Relaxed structures: P-6m2 GaSe(0001) on P61 In2Se3(10-10)

12 cells of GaSe(0001) on 1 of In2Se3(10-10), with [1-210] along [1-210]; the film is strained by −1.1% and −4.2% in the plane and +1.8% along its normal. The learned potential PET-MAD placed the film on the substrate, for up to three pairs of terminations. DFT then relaxed up to 6 Å on each side of the interface, with the rest of the substrate held and the rest of the film rigid, and the same atoms of each slab alone.

The interface (96 Ga, 48 In and 168 Se atoms), relaxed in r2SCAN+rVV10:
312
Lattice="7.2031 0 0 0 19.3163 0 0 0 71.68" pbc="T T F"
Se 5.067 2.857 7.707
Se 2.423 6.289 7.982
Se 4.628 10.372 7.968
Se 2.018 13.69 8.108
Se 2.478 18.684 8.114
Se 5.296 15.627 8.267
In 2.98 3.968 8.635
In 4.662 0.604 8.708
In 4.364 12.811 8.687
In 2.749 16.016 8.803
Se 5.8 6.843 9.882
Se 1.254 2.766 10.118
In 1.194 6.951 10.143
Se 1.232 9.594 10.065
In 5.759 9.678 10.146
In 6.253 16.294 10.522
In 1.425 19.25 10.516
Se 6.122 12.696 10.639
Se 5.993 19.046 10.673
Se 1.54 16.506 11.086
Se 5.126 3.634 12.076
In 4.76 6.54 12.249
Se 2.163 12.815 12.253
In 2.555 3.28 12.362
Se 2.17 6.09 12.405
In 2.267 10.158 12.367
Se 4.597 16.055 12.515
Se 2.922 0.422 12.591
Se 4.711 9.368 12.569
In 4.662 13.394 12.572
Se 6.079 18.993 14.341
In 6.081 3.753 14.485
Se 6.271 6.388 14.463
Se 0.728 10.049 14.451
Se 1.41 15.774 14.506
In 1.287 0.534 14.58
Se 1.401 3.168 14.734
In 1.052 12.889 14.657
In 6.03 16.108 14.727
Se 5.689 13.268 14.905
Se 2.241 6.829 16.165
Se 4.87 9.607 16.348
Se 4.669 2.896 16.453
In 4.794 6.973 16.523
In 2.225 9.669 16.549
In 4.978 0.011 16.689
In 2.409 16.631 16.714
Se 2.534 12.555 16.784
Se 2.333 19.265 16.889
Se 4.962 16.488 17.073
Se 1.514 3.61 18.333
In 1.173 6.45 18.511
Se 5.802 12.826 18.503
In 6.151 3.23 18.581
Se 5.793 6.116 18.731
In 5.916 10.192 18.657
Se 6.476 0.391 18.786
In 1.122 13.412 18.752
Se 0.932 16.046 18.774
Se 1.124 9.335 18.896
Se 2.478 18.993 20.579
In 2.48 3.753 20.723
Se 2.67 6.388 20.701
Se 4.329 10.049 20.689
Se 5.012 15.774 20.744
In 4.889 0.534 20.818
In 4.654 12.889 20.895
Se 5.002 3.168 20.972
In 2.428 16.108 20.965
Se 2.088 13.268 21.143
Se 5.843 6.829 22.403
Se 1.269 9.607 22.586
Se 1.067 2.896 22.691
In 1.193 6.973 22.761
In 5.827 9.669 22.787
In 1.377 0.011 22.927
Se 6.136 12.555 23.022
In 6.01 16.631 22.952
Se 5.934 19.265 23.127
Se 1.36 16.488 23.311
Se 5.115 3.61 24.571
In 4.775 6.45 24.749
Se 2.201 12.826 24.741
In 2.55 3.23 24.819
In 2.314 10.192 24.895
Se 2.874 0.391 25.025
Se 2.191 6.116 24.969
In 4.723 13.412 24.99
Se 4.534 16.046 25.012
Se 4.726 9.335 25.134
In 6.2 3.802 26.863
Se 0.719 10.058 26.928
Se 6.096 19.033 26.929
Se 6.102 6.436 27.018
In 1.347 0.496 27.115
In 1.065 12.871 27.131
Se 1.452 15.752 27.061
Se 1.451 3.152 27.239
In 6.064 16.14 27.206
Se 5.695 13.277 27.392
Se 1.967 6.822 28.406
Se 4.61 3.236 28.79
Se 4.798 9.122 28.931
In 4.335 5.994 28.959
In 2.25 9.563 28.994
In 2.409 16.62 29.315
Se 2.429 12.443 29.352
In 5.103 19.127 29.368
Se 2.429 19.269 29.414
Se 5.024 16.414 29.602
In 0.752 6.438 30.708
In 6.108 10.314 30.676
In 6.37 3.293 30.81
In 0.711 13.625 30.851
Se 1.571 4.085 31.27
Se 5.432 5.895 31.307
Se 6.213 0.805 31.418
Se 1.085 9.079 31.359
Se 5.694 12.634 31.495
Se 1.206 15.976 31.475
Se 0.97 0.91 34.648
Se 6.36 17.011 34.642
Se 4.549 0.911 34.678
Se 2.79 4.124 34.674
Se 6.366 4.113 34.662
Se 0.964 7.329 34.663
Se 4.556 7.354 34.667
Se 6.362 10.549 34.669
Se 2.77 10.569 34.658
Se 0.96 13.779 34.661
Se 4.548 13.805 34.68
Se 2.773 17.022 34.664
Ga 0.962 15.932 35.846
Ga 0.978 3.026 35.855
Ga 4.571 3.024 35.886
Ga 2.77 6.237 35.873
Ga 6.356 6.24 35.858
Ga 0.97 9.463 35.861
Ga 4.559 9.467 35.878
Ga 2.76 12.692 35.873
Ga 6.352 12.694 35.854
Ga 4.567 15.937 35.874
Ga 2.756 19.139 35.879
Ga 6.367 19.138 35.85
Ga 0.964 3.031 38.286
Ga 4.568 3.031 38.301
Ga 6.364 6.248 38.291
Ga 2.765 6.25 38.297
Ga 0.966 9.469 38.294
Ga 4.564 9.472 38.301
Ga 2.763 12.693 38.298
Ga 6.365 12.692 38.289
Ga 0.963 15.913 38.283
Ga 4.567 15.917 38.296
Ga 2.761 19.132 38.297
Ga 6.367 19.131 38.283
Se 0.963 0.907 39.494
Se 4.565 0.907 39.494
Se 2.764 4.127 39.494
Se 6.366 4.127 39.494
Se 0.963 7.346 39.494
Se 4.565 7.346 39.494
Se 2.764 10.566 39.494
Se 6.366 10.566 39.494
Se 0.963 13.785 39.494
Se 4.565 13.785 39.494
Se 2.764 17.004 39.494
Se 6.366 17.004 39.494
Se 2.765 1.991 42.815
Se 6.366 1.991 42.815
Se 0.964 5.21 42.815
Se 4.565 5.21 42.815
Se 2.765 8.43 42.815
Se 6.366 8.43 42.815
Se 0.964 11.649 42.815
Se 4.565 11.649 42.815
Se 2.765 14.869 42.815
Se 6.366 14.869 42.815
Se 0.964 18.088 42.815
Se 4.565 18.088 42.815
Ga 0.964 0.896 44.017
Ga 4.566 0.896 44.017
Ga 2.765 4.116 44.017
Ga 6.366 4.116 44.017
Ga 0.964 7.335 44.017
Ga 4.566 7.335 44.017
Ga 2.765 10.555 44.017
Ga 6.366 10.555 44.017
Ga 0.964 13.774 44.017
Ga 4.566 13.774 44.017
Ga 2.765 16.993 44.017
Ga 6.366 16.993 44.017
Ga 0.967 0.897 46.447
Ga 4.569 0.897 46.447
Ga 2.768 4.116 46.447
Ga 6.369 4.116 46.447
Ga 0.967 7.335 46.447
Ga 4.569 7.335 46.447
Ga 2.768 10.555 46.447
Ga 6.369 10.555 46.447
Ga 0.967 13.774 46.447
Ga 4.569 13.774 46.447
Ga 2.768 16.994 46.447
Ga 6.369 16.994 46.447
Se 2.768 1.991 47.649
Se 6.369 1.991 47.649
Se 0.967 5.211 47.649
Se 4.569 5.211 47.649
Se 2.768 8.43 47.649
Se 6.369 8.43 47.649
Se 0.967 11.649 47.649
Se 4.569 11.649 47.649
Se 2.768 14.869 47.649
Se 6.369 14.869 47.649
Se 0.967 18.088 47.649
Se 4.569 18.088 47.649
Se 0.966 0.906 50.973
Se 4.567 0.906 50.973
Se 2.767 4.126 50.973
Se 6.368 4.126 50.973
Se 0.966 7.345 50.973
Se 4.567 7.345 50.973
Se 2.767 10.565 50.973
Se 6.368 10.565 50.973
Se 0.966 13.784 50.973
Se 4.567 13.784 50.973
Se 2.767 17.003 50.973
Se 6.368 17.003 50.973
Ga 0.966 3.032 52.176
Ga 4.567 3.032 52.176
Ga 2.767 6.251 52.176
Ga 6.368 6.251 52.176
Ga 0.966 9.471 52.176
Ga 4.567 9.471 52.176
Ga 2.767 12.69 52.176
Ga 6.368 12.69 52.176
Ga 0.966 15.91 52.176
Ga 4.567 15.91 52.176
Ga 2.767 19.129 52.176
Ga 6.368 19.129 52.176
Ga 0.964 3.033 54.606
Ga 4.565 3.033 54.606
Ga 2.765 6.252 54.606
Ga 6.366 6.252 54.606
Ga 0.964 9.472 54.606
Ga 4.565 9.472 54.606
Ga 2.765 12.691 54.606
Ga 6.366 12.691 54.606
Ga 0.964 15.91 54.606
Ga 4.565 15.91 54.606
Ga 2.765 19.13 54.606
Ga 6.366 19.13 54.606
Se 0.963 0.907 55.808
Se 4.565 0.907 55.808
Se 2.764 4.127 55.808
Se 6.366 4.127 55.808
Se 0.963 7.346 55.808
Se 4.565 7.346 55.808
Se 2.764 10.566 55.808
Se 6.366 10.566 55.808
Se 0.963 13.785 55.808
Se 4.565 13.785 55.808
Se 2.764 17.004 55.808
Se 6.366 17.004 55.808
Se 2.765 1.991 59.129
Se 6.366 1.991 59.129
Se 0.964 5.21 59.129
Se 4.565 5.21 59.129
Se 2.765 8.43 59.129
Se 6.366 8.43 59.129
Se 0.964 11.649 59.129
Se 4.565 11.649 59.129
Se 2.765 14.869 59.129
Se 6.366 14.869 59.129
Se 0.964 18.088 59.129
Se 4.565 18.088 59.129
Ga 0.965 0.896 60.33
Ga 4.566 0.896 60.33
Ga 2.766 4.116 60.33
Ga 6.367 4.116 60.33
Ga 0.965 7.335 60.33
Ga 4.566 7.335 60.33
Ga 2.766 10.555 60.33
Ga 6.367 10.555 60.33
Ga 0.965 13.774 60.33
Ga 4.566 13.774 60.33
Ga 2.766 16.993 60.33
Ga 6.367 16.993 60.33
Ga 0.961 0.899 62.765
Ga 4.562 0.899 62.765
Ga 2.762 4.119 62.765
Ga 6.363 4.119 62.765
Ga 0.961 7.338 62.765
Ga 4.562 7.338 62.765
Ga 2.762 10.557 62.765
Ga 6.363 10.557 62.765
Ga 0.961 13.777 62.765
Ga 4.562 13.777 62.765
Ga 2.762 16.996 62.765
Ga 6.363 16.996 62.765
Se 2.763 1.994 63.968
Se 6.364 1.994 63.968
Se 0.962 5.214 63.968
Se 4.563 5.214 63.968
Se 2.763 8.433 63.968
Se 6.364 8.433 63.968
Se 0.962 11.653 63.968
Se 4.563 11.653 63.968
Se 2.763 14.872 63.968
Se 6.364 14.872 63.968
Se 0.962 18.091 63.968
Se 4.563 18.091 63.968

The strained slab of P-6m2 GaSe(0001) alone (96 Ga and 96 Se atoms), relaxed in r2SCAN+rVV10:
192
Lattice="7.2031 0 0 0 19.3163 0 0 0 43.2" pbc="T T F"
Se 0.963 0.905 6.943
Se 4.565 0.906 6.943
Se 2.764 4.124 6.946
Se 6.367 4.125 6.942
Se 0.964 7.344 6.944
Se 4.566 7.344 6.943
Se 2.764 10.562 6.946
Se 6.366 10.563 6.944
Se 0.964 13.784 6.944
Se 4.566 13.782 6.942
Se 2.764 17.003 6.943
Se 6.365 17.003 6.943
Ga 0.962 3.029 8.148
Ga 4.565 3.031 8.147
Ga 2.764 6.25 8.147
Ga 6.366 6.249 8.147
Ga 0.962 9.468 8.148
Ga 4.566 9.468 8.147
Ga 2.764 12.688 8.147
Ga 6.365 12.688 8.147
Ga 0.962 15.908 8.147
Ga 4.564 15.907 8.147
Ga 2.763 19.127 8.147
Ga 6.364 19.127 8.147
Ga 0.966 3.028 10.581
Ga 4.567 3.028 10.581
Ga 2.767 6.248 10.581
Ga 6.368 6.248 10.581
Ga 0.967 9.467 10.581
Ga 4.567 9.467 10.581
Ga 2.767 12.686 10.581
Ga 6.368 12.686 10.581
Ga 0.966 15.906 10.581
Ga 4.566 15.906 10.581
Ga 2.767 19.124 10.582
Ga 6.369 19.125 10.581
Se 0.965 0.904 11.784
Se 4.567 0.904 11.784
Se 2.766 4.123 11.784
Se 6.368 4.123 11.784
Se 0.965 7.343 11.784
Se 4.567 7.343 11.784
Se 2.766 10.562 11.784
Se 6.368 10.562 11.784
Se 0.965 13.781 11.784
Se 4.567 13.781 11.784
Se 2.766 17.001 11.784
Se 6.368 17.001 11.784
Se 2.767 1.987 15.105
Se 6.368 1.987 15.105
Se 0.966 5.207 15.105
Se 4.567 5.207 15.105
Se 2.767 8.426 15.105
Se 6.368 8.426 15.105
Se 0.966 11.646 15.105
Se 4.567 11.646 15.105
Se 2.767 14.865 15.105
Se 6.368 14.865 15.105
Se 0.966 18.084 15.105
Se 4.567 18.084 15.105
Ga 0.966 0.893 16.307
Ga 4.568 0.893 16.307
Ga 2.767 4.112 16.307
Ga 6.368 4.112 16.307
Ga 0.966 7.332 16.307
Ga 4.568 7.332 16.307
Ga 2.767 10.551 16.307
Ga 6.368 10.551 16.307
Ga 0.966 13.77 16.307
Ga 4.568 13.77 16.307
Ga 2.767 16.99 16.307
Ga 6.368 16.99 16.307
Ga 0.969 0.893 18.736
Ga 4.571 0.893 18.736
Ga 2.77 4.112 18.736
Ga 6.371 4.112 18.736
Ga 0.969 7.332 18.736
Ga 4.571 7.332 18.736
Ga 2.77 10.551 18.736
Ga 6.371 10.551 18.736
Ga 0.969 13.771 18.736
Ga 4.571 13.771 18.736
Ga 2.77 16.99 18.736
Ga 6.371 16.99 18.736
Se 2.77 1.988 19.939
Se 6.371 1.988 19.939
Se 0.969 5.207 19.939
Se 4.571 5.207 19.939
Se 2.77 8.426 19.939
Se 6.371 8.426 19.939
Se 0.969 11.646 19.939
Se 4.571 11.646 19.939
Se 2.77 14.865 19.939
Se 6.371 14.865 19.939
Se 0.969 18.084 19.939
Se 4.571 18.084 19.939
Se 0.968 0.903 23.263
Se 4.569 0.903 23.263
Se 2.769 4.122 23.263
Se 6.37 4.122 23.263
Se 0.968 7.341 23.263
Se 4.569 7.341 23.263
Se 2.769 10.561 23.263
Se 6.37 10.561 23.263
Se 0.968 13.78 23.263
Se 4.569 13.78 23.263
Se 2.769 17 23.263
Se 6.37 17 23.263
Ga 0.968 3.028 24.465
Ga 4.569 3.028 24.465
Ga 2.769 6.248 24.465
Ga 6.37 6.248 24.465
Ga 0.968 9.467 24.465
Ga 4.569 9.467 24.465
Ga 2.769 12.687 24.465
Ga 6.37 12.687 24.465
Ga 0.968 15.906 24.465
Ga 4.569 15.906 24.465
Ga 2.769 19.125 24.465
Ga 6.37 19.125 24.465
Ga 0.966 3.029 26.895
Ga 4.567 3.029 26.895
Ga 2.767 6.248 26.895
Ga 6.368 6.248 26.895
Ga 0.966 9.468 26.895
Ga 4.567 9.468 26.895
Ga 2.767 12.687 26.895
Ga 6.368 12.687 26.895
Ga 0.966 15.907 26.895
Ga 4.567 15.907 26.895
Ga 2.767 19.126 26.895
Ga 6.368 19.126 26.895
Se 0.965 0.904 28.097
Se 4.567 0.904 28.097
Se 2.766 4.123 28.097
Se 6.368 4.123 28.097
Se 0.965 7.343 28.097
Se 4.567 7.343 28.097
Se 2.766 10.562 28.097
Se 6.368 10.562 28.097
Se 0.965 13.781 28.097
Se 4.567 13.781 28.097
Se 2.766 17.001 28.097
Se 6.368 17.001 28.097
Se 2.767 1.987 31.419
Se 6.368 1.987 31.419
Se 0.966 5.207 31.419
Se 4.567 5.207 31.419
Se 2.767 8.426 31.419
Se 6.368 8.426 31.419
Se 0.966 11.646 31.419
Se 4.567 11.646 31.419
Se 2.767 14.865 31.419
Se 6.368 14.865 31.419
Se 0.966 18.084 31.419
Se 4.567 18.084 31.419
Ga 0.967 0.893 32.62
Ga 4.568 0.893 32.62
Ga 2.768 4.112 32.62
Ga 6.369 4.112 32.62
Ga 0.967 7.331 32.62
Ga 4.568 7.331 32.62
Ga 2.768 10.551 32.62
Ga 6.369 10.551 32.62
Ga 0.967 13.77 32.62
Ga 4.568 13.77 32.62
Ga 2.768 16.99 32.62
Ga 6.369 16.99 32.62
Ga 0.963 0.896 35.054
Ga 4.565 0.896 35.054
Ga 2.764 4.115 35.054
Ga 6.365 4.115 35.054
Ga 0.963 7.334 35.054
Ga 4.565 7.334 35.054
Ga 2.764 10.554 35.054
Ga 6.365 10.554 35.054
Ga 0.963 13.773 35.054
Ga 4.565 13.773 35.054
Ga 2.764 16.993 35.054
Ga 6.365 16.993 35.054
Se 2.765 1.991 36.258
Se 6.366 1.991 36.258
Se 0.964 5.21 36.258
Se 4.565 5.21 36.258
Se 2.765 8.43 36.258
Se 6.366 8.43 36.258
Se 0.964 11.649 36.258
Se 4.565 11.649 36.258
Se 2.765 14.868 36.258
Se 6.366 14.868 36.258
Se 0.964 18.088 36.258
Se 4.565 18.088 36.258

The interface (96 Ga, 48 In and 168 Se atoms), relaxed in r2SCAN+rVV10:
312
Lattice="7.2031 0 0 0 19.3163 0 0 0 71.68" pbc="T T F"
Se 5.067 2.857 7.702
Se 2.423 6.289 7.977
Se 4.628 10.372 7.963
Se 2.018 13.69 8.103
Se 2.478 18.684 8.11
Se 5.296 15.627 8.262
In 2.98 3.968 8.631
In 4.662 0.604 8.703
In 4.364 12.811 8.682
In 2.749 16.016 8.798
Se 5.8 6.843 9.877
Se 1.254 2.766 10.114
In 1.194 6.951 10.139
Se 1.232 9.594 10.06
In 5.759 9.678 10.141
In 6.253 16.294 10.518
In 1.425 19.25 10.511
Se 6.122 12.696 10.634
Se 5.993 19.046 10.668
Se 1.54 16.506 11.082
Se 5.126 3.634 12.072
In 4.76 6.54 12.244
Se 2.163 12.815 12.248
In 2.555 3.28 12.357
Se 2.17 6.09 12.4
In 2.267 10.158 12.362
Se 4.597 16.055 12.511
Se 2.922 0.422 12.586
Se 4.711 9.368 12.565
In 4.662 13.394 12.568
Se 6.079 18.993 14.336
Se 0.728 10.049 14.446
In 6.081 3.753 14.48
Se 6.271 6.388 14.459
Se 1.41 15.774 14.502
In 1.287 0.534 14.576
Se 1.401 3.168 14.729
In 1.052 12.889 14.652
In 6.03 16.108 14.722
Se 5.689 13.268 14.9
Se 2.241 6.829 16.16
Se 4.87 9.607 16.343
Se 4.669 2.896 16.449
In 4.794 6.973 16.518
In 2.225 9.669 16.544
In 4.978 0.011 16.684
In 2.409 16.631 16.709
Se 2.534 12.555 16.779
Se 2.333 19.265 16.884
Se 4.962 16.488 17.068
Se 1.514 3.61 18.328
In 1.173 6.45 18.506
Se 5.802 12.826 18.499
In 6.151 3.23 18.576
Se 5.793 6.116 18.726
In 5.916 10.192 18.652
In 1.122 13.412 18.748
Se 6.476 0.391 18.782
Se 0.932 16.046 18.769
Se 1.124 9.335 18.892
Se 2.478 18.993 20.575
In 2.48 3.753 20.718
Se 2.67 6.388 20.697
Se 4.329 10.049 20.684
Se 5.012 15.774 20.74
In 4.889 0.534 20.814
In 4.654 12.889 20.89
Se 5.002 3.168 20.967
In 2.428 16.108 20.96
Se 2.088 13.268 21.138
Se 5.843 6.829 22.398
Se 1.269 9.607 22.581
Se 1.067 2.896 22.687
In 1.193 6.973 22.756
In 5.827 9.669 22.782
In 1.377 0.011 22.922
In 6.01 16.631 22.947
Se 6.136 12.555 23.017
Se 5.934 19.265 23.123
Se 1.36 16.488 23.306
Se 5.115 3.61 24.566
In 4.775 6.45 24.744
Se 2.201 12.826 24.737
In 2.55 3.23 24.814
In 2.314 10.192 24.89
Se 2.874 0.391 25.02
Se 2.191 6.116 24.964
In 4.723 13.412 24.986
Se 4.534 16.046 25.007
Se 4.726 9.335 25.13
In 6.201 3.802 26.858
Se 0.719 10.059 26.924
Se 6.097 19.034 26.926
Se 6.095 6.435 27.018
In 1.348 0.496 27.112
In 1.067 12.872 27.127
Se 1.452 15.753 27.059
Se 1.452 3.152 27.234
In 6.063 16.141 27.203
Se 5.696 13.278 27.388
Se 1.962 6.823 28.401
Se 4.612 3.23 28.785
Se 4.795 9.122 28.929
In 4.325 5.982 28.954
In 2.249 9.565 28.991
In 2.409 16.621 29.314
Se 2.428 12.446 29.35
In 5.104 19.129 29.365
Se 2.431 19.27 29.411
Se 5.024 16.416 29.599
In 0.745 6.439 30.702
In 6.105 10.318 30.671
In 6.37 3.292 30.809
In 0.709 13.628 30.849
Se 1.57 4.089 31.267
Se 5.425 5.891 31.301
Se 6.214 0.804 31.417
Se 1.081 9.079 31.354
Se 5.692 12.638 31.495
Se 1.202 15.979 31.473
Se 0.974 0.906 34.649
Se 6.364 17.007 34.642
Se 4.554 0.907 34.679
Se 2.795 4.12 34.674
Se 6.37 4.109 34.662
Se 0.969 7.324 34.662
Se 4.561 7.351 34.667
Se 6.366 10.546 34.668
Se 2.775 10.567 34.657
Se 0.965 13.775 34.66
Se 4.552 13.802 34.68
Se 2.777 17.018 34.663
Ga 0.966 15.928 35.845
Ga 0.982 3.022 35.855
Ga 4.575 3.02 35.886
Ga 2.774 6.234 35.873
Ga 6.36 6.237 35.858
Ga 0.975 9.459 35.857
Ga 4.563 9.464 35.878
Ga 2.765 12.689 35.874
Ga 6.357 12.691 35.854
Ga 4.571 15.934 35.874
Ga 2.76 19.134 35.879
Ga 6.371 19.134 35.851
Ga 0.968 3.026 38.287
Ga 4.572 3.026 38.301
Ga 2.768 6.246 38.297
Ga 6.369 6.243 38.291
Ga 0.97 9.464 38.291
Ga 4.568 9.467 38.3
Ga 2.767 12.687 38.298
Ga 6.37 12.686 38.289
Ga 0.967 15.908 38.283
Ga 4.571 15.911 38.296
Ga 2.765 19.127 38.297
Ga 6.371 19.126 38.284
Se 0.968 0.902 39.494
Se 4.569 0.902 39.494
Se 2.768 4.122 39.494
Se 6.37 4.122 39.494
Se 0.968 7.341 39.494
Se 4.569 7.341 39.494
Se 2.768 10.56 39.494
Se 6.37 10.56 39.494
Se 0.968 13.78 39.494
Se 4.569 13.78 39.494
Se 2.768 16.999 39.494
Se 6.37 16.999 39.494
Se 0.966 3.037 42.819
Se 4.568 3.037 42.819
Se 2.767 6.256 42.819
Se 6.369 6.256 42.819
Se 0.966 9.476 42.819
Se 4.568 9.476 42.819
Se 2.767 12.695 42.819
Se 6.369 12.695 42.819
Se 0.966 15.914 42.819
Se 4.568 15.914 42.819
Se 2.767 19.134 42.819
Se 6.369 19.134 42.819
Ga 2.767 1.943 44.021
Ga 6.369 1.943 44.021
Ga 0.966 5.162 44.021
Ga 4.568 5.162 44.021
Ga 2.767 8.382 44.021
Ga 6.369 8.382 44.021
Ga 0.966 11.601 44.021
Ga 4.568 11.601 44.021
Ga 2.767 14.821 44.021
Ga 6.369 14.821 44.021
Ga 0.966 18.04 44.021
Ga 4.568 18.04 44.021
Ga 2.765 1.944 46.451
Ga 6.367 1.944 46.451
Ga 0.964 5.163 46.451
Ga 4.566 5.163 46.451
Ga 2.765 8.383 46.451
Ga 6.367 8.383 46.451
Ga 0.964 11.602 46.451
Ga 4.566 11.602 46.451
Ga 2.765 14.821 46.451
Ga 6.367 14.821 46.451
Ga 0.964 18.041 46.451
Ga 4.566 18.041 46.451
Se 0.964 3.038 47.653
Se 4.566 3.038 47.653
Se 2.765 6.257 47.653
Se 6.366 6.257 47.653
Se 0.964 9.477 47.653
Se 4.566 9.477 47.653
Se 2.765 12.696 47.653
Se 6.366 12.696 47.653
Se 0.964 15.915 47.653
Se 4.566 15.915 47.653
Se 2.765 19.135 47.653
Se 6.366 19.135 47.653
Se 0.964 0.902 50.974
Se 4.566 0.902 50.974
Se 2.765 4.121 50.974
Se 6.367 4.121 50.974
Se 0.964 7.341 50.974
Se 4.566 7.341 50.974
Se 2.765 10.56 50.974
Se 6.367 10.56 50.974
Se 0.964 13.78 50.974
Se 4.566 13.78 50.974
Se 2.765 16.999 50.974
Se 6.367 16.999 50.974
Ga 0.965 3.027 52.176
Ga 4.566 3.027 52.176
Ga 2.765 6.246 52.176
Ga 6.367 6.246 52.176
Ga 0.965 9.466 52.176
Ga 4.566 9.466 52.176
Ga 2.765 12.685 52.176
Ga 6.367 12.685 52.176
Ga 0.965 15.904 52.176
Ga 4.566 15.904 52.176
Ga 2.765 19.124 52.176
Ga 6.367 19.124 52.176
Ga 0.968 3.027 54.606
Ga 4.569 3.027 54.606
Ga 2.768 6.246 54.606
Ga 6.37 6.246 54.606
Ga 0.968 9.466 54.606
Ga 4.569 9.466 54.606
Ga 2.768 12.685 54.606
Ga 6.37 12.685 54.606
Ga 0.968 15.905 54.606
Ga 4.569 15.905 54.606
Ga 2.768 19.124 54.606
Ga 6.37 19.124 54.606
Se 0.968 0.902 55.808
Se 4.569 0.902 55.808
Se 2.768 4.122 55.808
Se 6.37 4.122 55.808
Se 0.968 7.341 55.808
Se 4.569 7.341 55.808
Se 2.768 10.56 55.808
Se 6.37 10.56 55.808
Se 0.968 13.78 55.808
Se 4.569 13.78 55.808
Se 2.768 16.999 55.808
Se 6.37 16.999 55.808
Se 0.966 3.037 59.132
Se 4.568 3.037 59.132
Se 2.767 6.256 59.132
Se 6.369 6.256 59.132
Se 0.966 9.476 59.132
Se 4.568 9.476 59.132
Se 2.767 12.695 59.132
Se 6.369 12.695 59.132
Se 0.966 15.914 59.132
Se 4.568 15.914 59.132
Se 2.767 19.134 59.132
Se 6.369 19.134 59.132
Ga 2.768 1.942 60.335
Ga 6.37 1.942 60.335
Ga 0.967 5.162 60.335
Ga 4.569 5.162 60.335
Ga 2.768 8.381 60.335
Ga 6.37 8.381 60.335
Ga 0.967 11.601 60.335
Ga 4.569 11.601 60.335
Ga 2.768 14.82 60.335
Ga 6.37 14.82 60.335
Ga 0.967 18.039 60.335
Ga 4.569 18.039 60.335
Ga 2.765 1.944 62.77
Ga 6.367 1.944 62.77
Ga 0.964 5.163 62.77
Ga 4.566 5.163 62.77
Ga 2.765 8.383 62.77
Ga 6.367 8.383 62.77
Ga 0.964 11.602 62.77
Ga 4.566 11.602 62.77
Ga 2.765 14.821 62.77
Ga 6.367 14.821 62.77
Ga 0.964 18.041 62.77
Ga 4.566 18.041 62.77
Se 0.965 3.039 63.973
Se 4.567 3.039 63.973
Se 2.766 6.258 63.973
Se 6.368 6.258 63.973
Se 0.965 9.478 63.973
Se 4.567 9.478 63.973
Se 2.766 12.697 63.973
Se 6.368 12.697 63.973
Se 0.965 15.917 63.973
Se 4.567 15.917 63.973
Se 2.766 19.136 63.973
Se 6.368 19.136 63.973
